Relaxed structures: P-4m2 AlGaAs2(100) [zincblende (110)] on P42/mnm GeO2(110)

3 cells of AlGaAs2(100) on 4 of GeO2(110), with [001] along [001]; the film is strained by +3.8% and +1.4% in the plane and −1.1% along its normal. The learned potential PET-MAD placed the film on the substrate, for up to three pairs of terminations. DFT then relaxed up to 6 Å on each side of the interface, with the rest of the substrate held and the rest of the film rigid, and the same atoms of each slab alone.

The strained slab of P-4m2 AlGaAs2(100) [zincblende (110)] alone (18 Al, 36 As and 18 Ga atoms), relaxed in r2SCAN+rVV10:
72
Lattice="5.7505 0 0 0 12.4438 0 0 0 35.84" pbc="T T F"
As 3.34 2.07 6.856
As 3.34 6.219 6.856
As 3.34 10.366 6.856
Al 4.498 -0.001 7.482
Al 4.498 4.148 7.482
Al 4.499 8.296 7.481
Ga 2.042 2.072 8.958
As 0.629 4.146 9.021
Ga 2.042 6.22 8.958
As 0.629 8.294 9.021
Ga 2.042 10.368 8.958
As 0.629 12.442 9.021
Al 4.893 0.002 11.009
As 3.486 2.076 10.991
Al 4.893 4.15 11.009
As 3.486 6.224 10.991
Al 4.893 8.298 11.008
As 3.486 10.372 10.991
As 0.614 0.004 12.976
Ga 2.029 2.074 12.976
As 0.614 4.152 12.976
Ga 2.029 6.221 12.976
As 0.614 8.3 12.976
Ga 2.029 10.369 12.976
As 3.505 2.055 14.952
Al 4.901 4.132 14.953
As 3.505 6.203 14.952
Al 4.901 8.28 14.953
As 3.505 10.351 14.952
Al 4.901 12.428 14.953
As 0.614 0.004 16.929
Ga 2.029 2.074 16.929
As 0.614 4.152 16.929
Ga 2.029 6.221 16.929
As 0.614 8.3 16.929
Ga 2.029 10.369 16.929
As 3.505 2.055 18.905
Al 4.901 4.132 18.906
As 3.505 6.203 18.905
Al 4.901 8.28 18.906
As 3.505 10.351 18.905
Al 4.901 12.428 18.906
As 0.614 0.004 20.882
Ga 2.029 2.074 20.882
As 0.614 4.152 20.882
Ga 2.029 6.221 20.882
As 0.614 8.3 20.882
Ga 2.029 10.369 20.882
As 3.505 2.055 22.858
Al 4.901 4.132 22.859
As 3.505 6.203 22.858
Al 4.901 8.28 22.859
As 3.505 10.351 22.858
Al 4.901 12.428 22.859
Ga 2.016 2.059 24.817
As 0.591 4.134 24.85
Ga 2.016 6.207 24.817
As 0.591 8.282 24.85
Ga 2.016 10.355 24.817
As 0.591 12.43 24.85
As 3.517 2.056 26.801
As 3.517 6.204 26.801
As 3.517 10.352 26.801
Al 4.91 4.13 26.893
Al 4.91 8.278 26.893
Al 4.91 12.426 26.893
Ga 1.612 2.054 28.319
Ga 1.612 6.202 28.319
Ga 1.612 10.35 28.319
As 0.464 4.127 28.984
As 0.464 8.275 28.984
As 0.464 12.422 28.984

The interface (18 Al, 36 As, 18 Ga, 48 Ge and 96 O atoms), relaxed in r2SCAN+rVV10:
216
Lattice="5.7505 0 0 0 12.4438 0 0 0 56" pbc="T T F"
O 2.872 0.003 7.249
O 5.748 0.003 7.249
O 2.872 6.225 7.249
O 5.748 6.225 7.249
O 1.437 1.957 8.348
O 4.312 1.957 8.348
O 1.436 4.259 8.338
O 4.311 4.259 8.338
Ge 1.435 6.22 8.324
Ge 4.31 6.22 8.324
O 1.437 8.179 8.348
O 4.312 8.179 8.348
O 1.436 10.481 8.338
O 4.311 10.481 8.338
Ge 1.435 12.442 8.324
Ge 4.31 12.442 8.324
Ge 2.874 3.109 8.634
Ge 5.749 3.109 8.634
Ge 2.874 9.331 8.634
Ge 5.749 9.331 8.634
O 0 6.217 9.69
O 2.876 6.217 9.69
O 0 12.438 9.69
O 2.876 12.438 9.69
O 2.875 3.111 10.431
O 5.75 3.111 10.431
O 2.875 9.333 10.431
O 5.75 9.333 10.431
Ge 0 -0.001 11.562
Ge 2.875 -0.001 11.562
O 1.437 1.223 11.615
O 4.312 1.223 11.615
O 1.438 4.997 11.62
O 4.313 4.997 11.62
Ge 0 6.221 11.562
Ge 2.875 6.221 11.562
O 1.437 7.445 11.615
O 4.312 7.445 11.615
O 1.438 11.219 11.62
O 4.313 11.219 11.62
Ge 1.437 3.11 11.67
Ge 4.313 3.11 11.67
Ge 1.437 9.332 11.67
Ge 4.313 9.332 11.67
O 0 3.111 12.827
O 2.875 3.111 12.827
O 0 9.333 12.827
O 2.875 9.333 12.827
O 0 0 13.518
O 2.875 0 13.518
O 0 6.222 13.518
O 2.875 6.222 13.518
Ge 1.438 0 14.728
Ge 4.313 0 14.728
O 1.438 1.901 14.728
O 4.313 1.901 14.728
Ge 0 3.111 14.728
Ge 2.875 3.111 14.728
O 1.438 4.321 14.728
O 4.313 4.321 14.728
Ge 1.438 6.222 14.728
Ge 4.313 6.222 14.728
O 1.438 8.123 14.728
O 4.313 8.123 14.728
Ge 0 9.333 14.728
Ge 2.875 9.333 14.728
O 1.438 10.543 14.728
O 4.313 10.543 14.728
O 0 0 15.938
O 2.875 0 15.938
O 0 6.222 15.938
O 2.875 6.222 15.938
O 0 3.111 16.629
O 2.875 3.111 16.629
O 0 9.333 16.629
O 2.875 9.333 16.629
Ge 0 0 17.839
Ge 2.875 0 17.839
O 1.438 1.21 17.839
O 4.313 1.21 17.839
Ge 1.438 3.111 17.839
Ge 4.313 3.111 17.839
O 1.438 5.012 17.839
O 4.313 5.012 17.839
Ge 0 6.222 17.839
Ge 2.875 6.222 17.839
O 1.438 7.432 17.839
O 4.313 7.432 17.839
Ge 1.438 9.333 17.839
Ge 4.313 9.333 17.839
O 1.438 11.234 17.839
O 4.313 11.234 17.839
O 0 3.111 19.049
O 2.875 3.111 19.049
O 0 9.333 19.049
O 2.875 9.333 19.049
O 0 0 19.74
O 2.875 0 19.74
O 0 6.222 19.74
O 2.875 6.222 19.74
Ge 1.463 6.225 20.925
Ge 4.291 6.23 20.942
O 1.429 8.109 20.946
Ge 2.868 9.335 20.943
O 1.435 10.537 20.919
O 4.31 10.531 20.944
O 1.452 1.921 20.975
O 4.308 1.92 20.995
Ge 0.009 3.099 20.969
Ge 2.878 3.113 20.965
O 1.448 4.319 20.971
O 4.316 4.324 20.993
O 4.32 8.114 20.964
Ge 0.004 9.345 20.959
Ge 1.395 12.438 20.955
Ge 4.352 12.435 20.968
O 0.005 0.019 22.15
O 2.857 0.018 22.136
O 0.022 6.173 22.098
O 2.861 6.211 22.205
O 2.834 9.361 22.801
O 0.033 3.096 22.923
O 0.01 9.358 22.874
O 2.856 3.129 22.964
Ge 0.022 6.196 23.86
Ge 2.862 12.434 23.919
O 4.398 7.415 23.977
Ge 4.261 9.358 24.023
Ge 4.339 3.086 24.097
O 4.367 5.019 24.144
Ge 1.415 9.341 24.142
O 4.275 11.263 24.112
O 4.264 1.206 24.191
Ge 1.432 3.104 24.208
Ge 2.911 6.289 24.233
O 1.367 7.388 24.169
O 1.444 11.262 24.232
O 1.485 1.207 24.317
O 1.446 5.035 24.272
Ge 5.74 12.43 24.714
O 2.864 9.134 25.186
O 5.652 9.334 25.311
O 2.942 3.136 25.439
O 5.728 3.211 25.402
As 3.658 6.56 26.732
Ga 4.991 4.4 27.025
Ga 4.795 8.97 27.014
Ga 4.975 0.265 27.08
As 3.547 2.446 27.12
As 3.35 10.981 27.05
Al 2.164 6.669 28.749
As 0.728 8.732 28.838
As 0.747 4.627 28.905
As 0.687 0.445 29.015
Al 1.966 2.514 29.003
Al 2.103 10.828 29.039
As 3.547 6.664 30.821
Ga 5.02 8.689 30.844
Ga 4.929 0.416 30.922
As 3.585 2.522 30.864
Ga 4.966 4.618 30.872
As 3.601 10.761 30.96
As 0.702 0.424 32.853
Al 2.098 2.501 32.854
As 0.702 4.572 32.853
Al 2.098 6.649 32.854
As 0.702 8.72 32.853
Al 2.098 10.797 32.854
Ga 4.976 0.442 34.83
As 3.561 2.521 34.831
Ga 4.976 4.59 34.83
As 3.561 6.669 34.831
Ga 4.976 8.738 34.83
As 3.561 10.817 34.831
As 0.702 0.424 36.806
Al 2.098 2.501 36.807
As 0.702 4.572 36.806
Al 2.098 6.649 36.807
As 0.702 8.72 36.806
Al 2.098 10.797 36.807
Ga 4.976 0.442 38.783
As 3.561 2.521 38.783
Ga 4.976 4.59 38.783
As 3.561 6.669 38.783
Ga 4.976 8.738 38.783
As 3.561 10.817 38.783
As 0.702 0.424 40.759
Al 2.098 2.501 40.76
As 0.702 4.572 40.759
Al 2.098 6.649 40.76
As 0.702 8.72 40.759
Al 2.098 10.797 40.76
Ga 4.976 0.442 42.736
As 3.561 2.521 42.736
Ga 4.976 4.59 42.736
As 3.561 6.669 42.736
Ga 4.976 8.738 42.736
As 3.561 10.817 42.736
As 0.679 0.445 44.722
Al 2.088 2.519 44.705
As 0.679 4.593 44.722
Al 2.088 6.667 44.705
As 0.679 8.741 44.722
Al 2.088 10.815 44.705
As 3.58 2.515 46.692
As 3.58 6.663 46.692
As 3.58 10.811 46.692
Ga 4.992 0.441 46.757
Ga 4.992 4.589 46.757
Ga 4.992 8.737 46.757
Al 1.7 2.517 48.233
Al 1.7 6.665 48.233
Al 1.7 10.812 48.233
As 0.543 0.439 48.858
As 0.543 4.587 48.858
As 0.543 8.735 48.858

The strained slab of P-4m2 AlGaAs2(100) [zincblende (110)] alone (18 Al, 36 As and 18 Ga atoms), relaxed in r2SCAN+rVV10:
72
Lattice="5.7505 0 0 0 12.4438 0 0 0 35.84" pbc="T T F"
As 3.359 2.071 6.857
As 3.357 6.22 6.855
As 3.356 10.367 6.856
Ga 4.507 4.147 7.519
Ga 4.506 8.295 7.522
Ga 4.505 12.442 7.521
Al 2.052 2.071 8.946
Al 2.052 6.221 8.946
Al 2.052 10.37 8.948
As 0.659 -0.001 9.037
As 0.661 4.146 9.037
As 0.661 8.295 9.04
Ga 4.909 0.004 11.023
As 3.484 2.079 10.989
Ga 4.91 4.151 11.022
As 3.484 6.226 10.988
Ga 4.91 8.299 11.022
As 3.485 10.373 10.988
Al 2.044 2.076 12.981
As 0.648 4.146 12.98
Al 2.044 6.224 12.981
As 0.648 8.294 12.98
Al 2.044 10.371 12.981
As 0.648 12.442 12.98
Ga 4.923 0.017 14.957
As 3.507 2.095 14.957
Ga 4.923 4.165 14.957
As 3.507 6.244 14.957
Ga 4.923 8.313 14.957
As 3.507 10.391 14.957
Al 2.044 2.076 16.934
As 0.648 4.146 16.933
Al 2.044 6.224 16.934
As 0.648 8.294 16.933
Al 2.044 10.371 16.934
As 0.648 12.442 16.933
Ga 4.923 0.017 18.91
As 3.507 2.095 18.91
Ga 4.923 4.165 18.91
As 3.507 6.244 18.91
Ga 4.923 8.313 18.91
As 3.507 10.391 18.91
Al 2.044 2.076 20.887
As 0.648 4.146 20.886
Al 2.044 6.224 20.887
As 0.648 8.294 20.886
Al 2.044 10.371 20.887
As 0.648 12.442 20.886
Ga 4.923 0.017 22.863
As 3.507 2.095 22.863
Ga 4.923 4.165 22.863
As 3.507 6.244 22.863
Ga 4.923 8.313 22.863
As 3.507 10.391 22.863
As 0.625 0.02 24.849
Al 2.034 2.094 24.831
As 0.625 4.168 24.849
Al 2.034 6.242 24.831
As 0.625 8.316 24.849
Al 2.034 10.389 24.831
As 3.526 2.09 26.818
As 3.526 6.238 26.818
As 3.526 10.386 26.818
Ga 4.938 0.016 26.884
Ga 4.938 4.163 26.884
Ga 4.938 8.311 26.884
Al 1.646 2.091 28.359
Al 1.646 6.239 28.359
Al 1.646 10.387 28.359
As 0.489 0.014 28.985
As 0.489 4.162 28.985
As 0.489 8.31 28.985
